Relaxed structures: amorphous Al54Y36Si10 oxide

A learned potential made each cell by melting and quenching, and set its density. DFT then relaxed only the atoms.

A cell of the glass (Al17O48Si3Y11), relaxed in r2SCAN:
79
Lattice="9.999 0 0 0 9.999 0 0 0 9.999" pbc="T T T"
Si 4.8 1.49 0.309
Y 7.448 5.091 0.384
O 3.931 7.201 0.363
Al 9.55 2.296 0.481
O 5.617 2.884 0.642
O 3.298 4.366 0.557
O 5.976 0.49 0.823
Y 7.472 8.745 0.876
Al 1.956 0.734 1.009
O 8.226 3.197 1.243
Al 1.694 4.237 1.203
O 3.509 1.519 1.309
O 0.952 5.853 1.334
Al 6.977 1.899 1.547
O 2.066 9.062 1.46
O 0.52 1.47 1.806
O 5.513 5.618 1.761
Si 4.717 7.073 1.783
O 8.257 6.786 2.017
O 8.072 0.578 2.194
O 5.883 8.118 2.293
Y 4.305 3.732 2.455
Al 9.882 6.431 2.553
O 2.065 3.556 2.796
O 3.604 7.242 3.025
O 6.193 2.324 3.132
Al 9.333 1.249 3.161
Al 2.318 8.538 3.151
O 0.708 7.792 3.297
O 2.983 9.984 3.871
O 8.891 2.902 3.994
Y 5.098 0.335 4.213
O 9.613 5.697 4.188
Y 7.154 7.064 4.175
O 0.12 0.563 4.537
Y 1.957 1.979 4.541
Al 7.245 2.468 4.55
O 4.066 2.495 4.591
O 4.518 5.261 4.557
Al 4.025 6.92 4.941
O 7.472 0.8 4.975
Al 9.678 4.126 5.043
Al 0.423 7.215 5.001
O 5.398 8.145 4.978
O 2.288 7.442 5.217
O 8.86 8.161 5.179
Al 4.64 3.843 5.55
O 6.417 3.578 5.65
Al 8.838 9.892 5.689
O 1.183 3.667 5.761
O 7.054 6.325 6.268
O 5.013 0.498 6.368
O 8.787 4.2 6.572
O 0.503 6.661 6.712
O 2.44 1.222 6.828
Al 7.13 4.662 6.885
O 4.091 6.85 6.886
Al 2.288 7.113 7.025
O 0.12 0.177 7.147
Al 4.098 1.709 7.24
O 4.114 3.5 7.189
Y 5.598 8.575 7.286
O 7.801 9.399 7.261
Y 8.529 7.21 7.731
Si 1.64 0.215 7.791
Y 0.601 4.474 7.907
O 2.203 8.68 7.912
O 2.18 5.969 8.442
Al 8.958 0 8.483
O 6.411 4.725 8.47
O 4.377 1.109 8.833
Y 4.28 5.288 8.896
O 9.063 5.584 9.031
O 6.695 7.678 9.106
O 1.465 0.72 9.313
O 8.563 1.325 9.447
O 9.428 8.565 9.43
O 0.749 3.426 9.916
Y 1.601 7.553 9.969

A cell of the glass (Al17O48Si3Y11), relaxed in r2SCAN:
79
Lattice="9.999 0 0 0 9.999 0 0 0 9.999" pbc="T T T"
O 6.039 1.389 0.027
O 1.218 6.535 0.13
Si 4.154 8.175 0.071
Al 6.701 6.835 0.294
O 0.03 2.668 0.353
O 8.418 9.985 0.368
Al 4.387 1.948 0.504
O 7.44 3.983 0.456
O 8.435 7.09 0.519
O 5.695 8.338 0.709
Al 9.405 1.252 1.116
O 2.615 2.576 1.332
O 4.893 3.602 1.261
O 2.961 8.323 1.255
O 0.845 0.273 1.649
Si 6.373 4.285 1.624
O 6.115 5.876 1.631
Al 1.875 6.836 1.746
O 4.232 0.674 1.789
Al 2.599 0.031 2.034
Y 6.573 0.152 2.124
Al 3.373 3.888 2.237
Al 8.916 6.996 2.279
O 9.293 5.275 2.363
O 0.523 7.757 2.413
O 2.571 5.43 2.502
O 8.534 1.421 2.634
O 6.794 3.712 3.07
O 7.935 8.214 3.183
Y 9.036 3.521 3.574
Y 9.885 9.815 3.754
O 2.432 9.9 3.775
O 3.916 3.635 3.93
O 5.836 0.247 4.185
O 0.835 2.156 4.414
Y 3.876 1.457 4.79
O 3.073 7.343 4.777
Y 2.696 5.367 5.006
Y 5.977 4.13 5.105
Y 6.809 7.747 5.207
Al 2.408 8.834 5.216
O 8.422 0.443 5.341
O 8.07 4.259 5.365
O 0.682 8.702 5.521
O 0.615 4.407 5.644
Al 6.682 0.72 5.759
O 5.662 2.173 5.942
Si 1.072 2.814 5.886
O 5.474 6.11 5.935
O 8.629 6.876 6.014
O 2.677 3.006 6.302
O 3.072 0.027 6.364
Al 9.117 5.183 6.564
O 6.265 9.213 6.626
Al 9.955 7.8 6.86
Al 9.102 0.688 6.974
O 0.308 1.939 6.988
O 3.11 5.601 7.25
O 7.561 1.265 7.595
O 0.372 6.222 7.641
Al 4.946 6.048 7.725
O 9.17 9.1 7.831
Al 3.274 3.75 7.924
O 5.054 4.259 7.939
O 8.483 4.387 8.019
O 1.756 8.229 8.075
Al 2.67 9.807 8.076
Y 6.812 3.072 8.538
Al 2.027 6.432 8.475
O 6.304 6.88 8.59
Y 6.71 9.545 8.731
O 3.541 2.251 8.949
O 1.777 4.063 8.924
O 4.151 9.384 8.996
O 1.547 0.632 9.176
O 3.811 6.776 9.299
Al 1.744 2.398 9.716
Y 9.615 4.827 9.826
Y 0.245 8.737 9.853

A cell of the glass (Al17O48Si3Y11), relaxed in r2SCAN:
79
Lattice="9.999 0 0 0 9.999 0 0 0 9.999" pbc="T T T"
Y 6.712 5.604 0.044
Al 1.821 5.454 0.499
O 5.681 1.675 0.58
Si 1.773 0.581 0.652
O 8.678 1.41 0.853
O 7.681 3.75 1.084
O 0.143 5.481 1.12
O 3.245 0.138 1.178
O 8.933 8.374 1.159
Y 9.965 3.191 1.455
Al 6.897 8.272 1.518
O 2.508 4.317 1.591
Al 8.874 0.012 1.982
O 0.772 0.677 1.954
O 5.084 7.919 1.99
O 7.253 6.662 2.27
O 7.062 9.808 2.282
O 5.617 4.761 2.545
Y 5.075 0.877 2.642
Al 3.845 4.279 2.669
Al 7.149 3.699 2.762
Y 9.468 6.907 2.792
O 1.612 7.764 2.843
Al 5.491 6.543 3.078
O 3.875 2.743 3.414
O 8.841 3.762 3.49
O 3.615 5.93 3.452
O 6.601 2.267 3.557
O 9.359 9.288 3.653
Si 2.309 6.796 3.918
Y 1.527 9.966 3.994
O 1.087 2.189 4.517
O 1.06 5.865 4.464
O 3.665 0.371 4.709
O 5.758 7.017 4.758
Al 9.577 2.974 4.975
O 2.749 7.81 5.118
O 6.485 0.005 5.225
Al 6.789 1.721 5.222
O 8.587 6.854 5.252
Y 3.254 2.45 5.492
O 8.522 1.714 5.723
Y 8.52 9.213 5.665
Al 9.976 5.899 5.881
Y 4.786 8.784 5.9
Al 6.949 6.563 5.968
O 5.53 2.51 6.12
O 0.911 9.492 6.218
O 9.496 4.264 6.291
O 6.905 4.945 6.596
Al 1.863 8.052 6.666
O 4.03 4.647 6.924
O 6.659 8.017 6.996
O 0.7 6.857 7.139
Al 5.571 3.853 7.237
O 1.87 2.252 7.271
O 3.32 7.566 7.584
Al 8.314 4.306 7.793
Y 0.155 1.109 8.008
O 8.767 9.211 8.023
Al 3.472 5.806 8.127
Al 7.022 9.103 8.413
O 6.829 0.975 8.55
O 4.282 2.422 8.529
O 4.709 9.76 8.547
O 9.003 2.902 8.735
Al 2.593 2.959 8.684
O 6.655 3.712 8.684
O 8.465 5.848 8.702
O 2.252 4.684 8.915
Si 5.24 1.218 9.068
Y 9.894 7.556 9.271
O 4.672 6.046 9.405
O 1.195 9.66 9.435
Al 7.515 2.361 9.811
O 6.599 8.091 9.789
O 1.666 2.111 9.992
O 2.03 7.087 9.98
Y 3.95 8.163 9.981

A cell of the glass (Al16O48Si3Y12), relaxed in r2SCAN:
79
Lattice="10.037 0 0 0 10.037 0 0 0 10.037" pbc="T T T"
O 9.326 0.755 0.109
Y 6.758 1.034 0.611
Al 0.609 1.889 0.56
Al 9.285 8.284 0.603
Y 3.789 6.21 0.768
O 2.13 1.243 1.041
O 2.786 4.354 0.98
O 6.052 6.931 1.13
Al 6.683 5.259 1.404
O 7.74 9.041 1.424
O 0.297 3.188 1.787
O 8.214 4.771 1.958
O 0.249 8.143 2.015
O 5.005 1.532 2.068
Si 6.685 8.015 2.155
Al 1.805 3.978 2.348
Al 3.239 1.389 2.356
O 5.265 4.876 2.408
O 3.037 7.451 2.721
O 7.954 1.512 2.786
O 5.388 8.761 2.798
Al 1.257 7.169 3.083
O 1.2 5.406 3.233
O 7.661 7.381 3.296
O 2.613 2.783 3.363
Y 8.877 3.448 3.462
Si 3.938 8.559 3.535
Y 9.04 9.554 3.54
O 3.213 10.02 3.551
Y 6.104 1.394 3.942
Si 5.401 4.625 4.015
O 6.565 3.515 4.239
O 7.209 9.717 4.649
O 0.77 7.802 4.654
O 0.286 0.677 4.759
O 4.049 4.33 4.844
O 5.821 6.028 4.756
Al 7.486 6.566 4.836
Al 2.526 3.34 5.146
O 8.553 5.168 5.072
O 4.093 8.202 5.12
O 0.658 3.37 5.254
Y 2.029 9.5 5.825
O 2.938 1.82 5.948
Al 0.1 1.866 6.03
Y 0.581 5.886 6.021
O 7.649 7.4 6.349
O 5.815 1.322 6.396
O 8.439 2.541 6.406
Y 6.218 9.072 6.407
Y 4.151 6.068 6.548
Al 8.022 4.291 6.558
O 2.359 4.704 6.594
Al 4.171 1.491 7.127
O 6.384 4.633 7.143
O 1.924 7.464 7.077
O 0.63 0.761 7.315
Al 7.266 1.617 7.4
O 3.779 9.85 7.454
O 7.957 0.047 7.748
O 9.029 5.173 7.702
O 5.279 7.622 7.819
O 4.267 2.727 8.327
Y 7.167 6.54 8.411
Al 9.579 0.1 8.499
Al 5.647 3.862 8.631
Y 2.461 3.944 8.789
O 4.326 5.264 8.779
Al 1.601 7.519 8.809
Al 4.361 8.862 8.801
O 6.824 2.416 8.86
O 0.206 8.604 9.117
O 0.563 3.027 9.238
O 1.31 5.912 9.435
O 3.098 7.987 9.632
O 5.589 9.692 9.642
O 6.697 4.754 9.794
Y 9.472 4.793 10.011
O 8.542 6.84 10.036

A cell of the glass (Al17O48Si3Y11), relaxed in r2SCAN:
79
Lattice="9.999 0 0 0 9.999 0 0 0 9.999" pbc="T T T"
Al 0.109 9.458 0.014
O 3.44 7.83 0.194
O 0.46 1.078 0.641
O 1.469 6.223 0.639
O 6.718 6.453 0.934
O 3.923 0.653 0.977
Al 7.621 4.882 1.009
Y 7.284 8.68 1.041
O 2.207 3.291 1.219
Al 0.84 4.71 1.283
O 4.183 5.606 1.345
Y 4.32 3.387 1.493
Al 2.861 6.785 1.512
O 9.604 8.578 1.502
O 9.11 5.213 1.909
O 6.576 3.951 2.177
Si 4.382 0.395 2.502
O 7.684 0.708 2.643
O 5.347 9.087 2.582
Y 9.837 1.121 2.78
O 5.241 1.771 2.873
Y 5.577 6.041 3
Al 7.072 2.384 3.137
O 1.215 4.625 3.058
Al 9.363 7.805 3.14
O 3.001 7.084 3.23
O 7.597 7.777 3.154
O 8.731 3.036 3.386
O 3.204 0.398 3.596
Al 9.554 4.638 3.681
O 4.33 4.232 3.837
O 0.039 9.207 4.011
O 9.585 6.452 4.345
Y 6.738 9.312 4.41
Y 2.523 5.215 4.605
O 0.642 1.609 4.768
O 6.637 1.904 4.942
O 5.288 7.104 4.858
Y 3.273 8.556 4.985
Y 4.297 2.173 5.059
O 0.112 4.209 5.435
Al 0.273 9.989 5.604
O 4.931 9.886 5.667
Si 0.874 2.808 5.832
O 2.462 3.219 5.835
O 1.913 6.982 5.919
Al 0.134 6.933 6.01
O 8.529 0.588 6.052
O 1.947 9.985 6.282
Si 7.324 1.666 6.414
Al 5.735 6.907 6.515
O 9.619 8.539 6.543
O 6.875 8.283 6.707
O 4.892 3.037 7.005
O 7.557 3.096 7.08
O 0.315 2.337 7.261
O 4.403 7.697 7.375
Al 8.2 9.252 7.429
Al 5.35 9.375 7.423
O 6.686 0.661 7.54
O 6.132 5.541 7.479
O 0.007 6.154 7.584
Al 2.283 0.488 7.923
Y 9.276 4.185 7.99
Al 3.599 3.503 8.137
Al 6.223 3.837 8.08
O 3.111 5.186 8.241
O 3.955 0.119 8.257
Y 1.939 6.949 8.372
O 2.467 2.166 8.642
O 1.448 9.256 8.91
O 8.591 9.265 9.145
O 4.937 3.738 9.39
O 7.512 4.272 9.371
Y 5.053 6.314 9.365
O 5.791 8.756 9.405
Al 4.187 9.369 9.818
O 0.222 3.788 9.854
Al 1.34 2.448 9.977

A cell of the glass (Al17O48Si3Y11), relaxed in r2SCAN:
79
Lattice="9.999 0 0 0 9.999 0 0 0 9.999" pbc="T T T"
O 8.045 0.936 0.026
O 3.49 4.9 0.038
O 6.393 3.295 0.101
O 3.025 1.121 0.206
O 6.937 8.495 0.228
Al 2.144 9.673 0.483
Al 7.7 6.958 0.853
O 0.489 0.073 1.044
O 9.127 3.607 0.993
O 1.824 3.276 1.086
O 0.684 5.521 1.17
O 5.539 0.806 1.41
Al 7.087 9.988 1.448
Al 5.92 4.217 1.519
O 2.748 8.422 1.482
Si 2.986 4.439 1.59
O 6.335 5.998 1.568
O 4.344 3.551 2.035
Al 0.405 3.974 2.242
O 8.738 7.433 2.238
Y 4.668 7.727 2.349
O 3.28 5.951 2.397
Y 1.102 7.183 2.397
O 8.369 0.53 2.71
Al 0.336 0.763 2.691
O 6.822 3.782 2.948
O 6.629 8.753 2.882
Y 4.384 1.406 3.235
O 2.033 4.104 3.225
O 2.151 1.173 3.285
O 0.027 2.477 3.34
Al 8.439 8.82 3.426
O 0.295 9.157 3.59
O 9.52 5.163 3.679
Y 7.292 5.76 3.846
O 4.044 9.246 3.994
Y 7.898 2.42 4.195
Al 1.721 2.658 4.391
O 5.244 6.673 4.399
O 1.509 6.581 4.614
Y 3.378 5.306 4.664
O 6.025 1.063 4.958
Y 1.989 9.563 5.048
O 3.556 2.971 5.059
Si 0.304 5.55 5.083
O 8.038 8.388 5.103
Y 5.685 8.707 5.358
O 7.335 4.393 5.503
O 1.011 4.17 5.592
O 1.277 1.507 5.71
O 9.274 6.181 6.211
O 8.244 1.799 6.296
Al 6.568 1.473 6.622
Al 8.933 7.97 6.63
O 0.683 8.431 6.558
Al 3.985 3.208 6.789
O 3.199 8.805 6.81
O 3.693 4.939 6.988
Y 0.087 2.721 7.077
O 5.625 2.78 7.318
O 7.021 7.468 7.316
Y 7.279 5.155 7.47
Si 1.912 8.255 7.653
O 6.117 0.146 7.767
O 3.161 2.557 8.177
O 2.08 6.792 8.239
O 8.812 9.102 8.175
O 8.558 3.705 8.493
Al 2.679 5.203 8.489
Al 7.102 8.832 8.471
O 1.146 4.235 8.687
O 0.469 1.668 8.915
O 1.426 9.174 8.938
Al 9.719 0.143 9.357
Y 4.966 1.68 9.368
Al 1.946 2.489 9.495
O 8.466 6.105 9.526
Al 9.748 4.849 9.74
Al 8.075 2.726 9.921
